Relaxed structures: GaAs/In0.375Al0.625As0.25P0.75 on In0.375Al0.625As0.25P0.75(001)

Each layer is strained to the substrate's lattice, and an alloy is one quasirandom cell.

Bulk GaAs, strained in its (001) plane (GaAs), relaxed in r2SCAN+rVV10:
{"group": "I-4m2", "cell": {"a": 4.011, "c": 5.631}, "sites": [["As", "2b", 0, 0, 0.5], ["Ga", "2d", 0, 0.5, 0.75]]}

Bulk In0.375Al0.625As0.25P0.75, strained in its (001) plane (10 Al, 4 As, 6 In and 12 P atoms), relaxed in r2SCAN+rVV10:
32
Lattice="8.0214 0 0 0 8.0214 0 0 0 11.3126" pbc="T T T"
In 0.031 0.007 0.749
In 3.984 0.04 0.797
In 0.031 4.005 0.773
Al 3.985 3.97 0.814
P 2.104 3.996 2.237
P 5.924 3.995 2.193
P 1.989 0.009 2.348
P 6.034 0.01 2.301
Al 1.993 5.977 3.546
Al 6.025 5.978 3.541
Al 2.023 2.04 3.585
Al 5.995 2.039 3.581
P 0.01 2.131 4.838
P 0.009 5.888 4.842
P 3.995 2.024 4.942
As 3.997 6.003 4.951
In 0.048 0.006 6.229
Al 3.968 0.048 6.277
Al 0.03 3.999 6.293
Al 3.98 3.969 6.342
P 6.029 3.992 7.544
As 5.927 0.018 7.663
P 1.993 3.996 7.722
As 2.103 0.017 7.846
Al 1.996 5.94 9.14
In 6.023 5.94 9.14
Al 2.026 2.087 9.19
In 5.99 2.085 9.191
P 0.097 2.021 10.542
P 0.098 6.003 10.539
P 3.908 2.128 10.653
As 3.912 5.897 10.653

A superlattice of the two layers (15 Al, 29 As, 24 Ga, 9 In and 19 P atoms), relaxed in r2SCAN:
96
Lattice="8.0214 0 0 0 8.0214 0 0 0 33.8637" pbc="T T T"
Ga 8.015 -0.001 0.642
Ga 4.02 0.044 0.703
Ga 4.02 3.963 0.703
Ga 8.014 4.009 0.66
As 1.992 0.007 2.077
As 6.032 0.007 2.094
As 1.996 4.001 2.084
As 6.027 4.001 2.101
Ga 1.992 2.004 3.5
Ga 6.03 2.004 3.512
Ga 2.004 6.016 3.482
Ga 6.019 6.016 3.494
As 0.003 2.005 4.927
As 4.008 2.004 4.902
As 0.003 6.016 4.904
As 4.008 6.016 4.9
Ga 0.002 4.015 6.323
Ga 4.009 4.011 6.316
Ga 0.002 8.016 6.322
Ga 4.009 8.021 6.315
As 2.005 4.012 7.733
As 6.017 4.012 7.731
As 2.006 8.02 7.729
As 6.015 8.02 7.727
Ga 2.002 2.003 9.14
Ga 6.019 2.003 9.139
Ga 2.003 6.018 9.142
Ga 6.018 6.018 9.141
As 4.01 2.004 10.542
As 4.01 6.017 10.543
As 0 1.998 10.559
As 0 6.024 10.559
Ga 4.009 4.012 11.946
Ga 0.001 0 11.991
Ga 0 4.011 11.958
Ga 4.009 8.021 11.95
As 2.011 4.013 13.362
As 6.009 4.012 13.356
As 2.027 8.02 13.388
As 5.992 8.02 13.381
Ga 2.029 2.017 14.785
Ga 5.988 2.016 14.775
Ga 2.025 6.005 14.794
Ga 5.993 6.005 14.783
As 8.014 1.999 16.125
As 8.014 6.024 16.147
As 4.015 2.09 16.23
As 4.015 5.932 16.232
Al 4.018 4.011 17.745
In 4.019 0 17.787
In 8.01 0.013 17.782
In 8.01 4 17.756
P 2.112 4.004 19.159
P 5.905 4.005 19.198
P 1.999 0.008 19.313
P 6.019 0.008 19.348
Al 2.034 2.051 20.538
Al 1.994 5.972 20.509
Al 5.982 2.049 20.586
Al 6.022 5.975 20.558
P 0.022 2.138 21.808
P 0.022 5.886 21.828
P 3.981 2.03 21.933
As 3.981 5.999 21.941
In 0.059 0.013 23.21
Al 3.962 0.049 23.26
Al 0.037 3.998 23.276
Al 3.975 3.97 23.332
P 6.03 3.991 24.525
As 5.927 0.019 24.642
P 1.993 3.995 24.712
As 2.107 0.018 24.84
Al 1.997 5.935 26.128
In 6.019 5.938 26.125
Al 2.03 2.092 26.18
In 5.986 2.086 26.178
P 0.1 2.027 27.524
P 0.1 5.995 27.522
As 3.909 5.881 27.65
P 3.906 2.142 27.652
In 0.042 0.007 29.031
In 3.979 0.037 29.081
In 0.04 4.004 29.078
Al 3.978 3.967 29.154
P 5.944 3.992 30.51
P 1.991 0.01 30.641
P 6.038 0.01 30.561
P 2.086 3.994 30.588
Al 6.046 6.003 31.818
Al 2.009 2.012 31.917
Al 6.015 2.011 31.866
Al 1.978 6.003 31.871
P 4.025 2.002 33.208
P 8.01 2.017 33.193
As 4.026 6.016 33.211
P 8.009 6 33.181
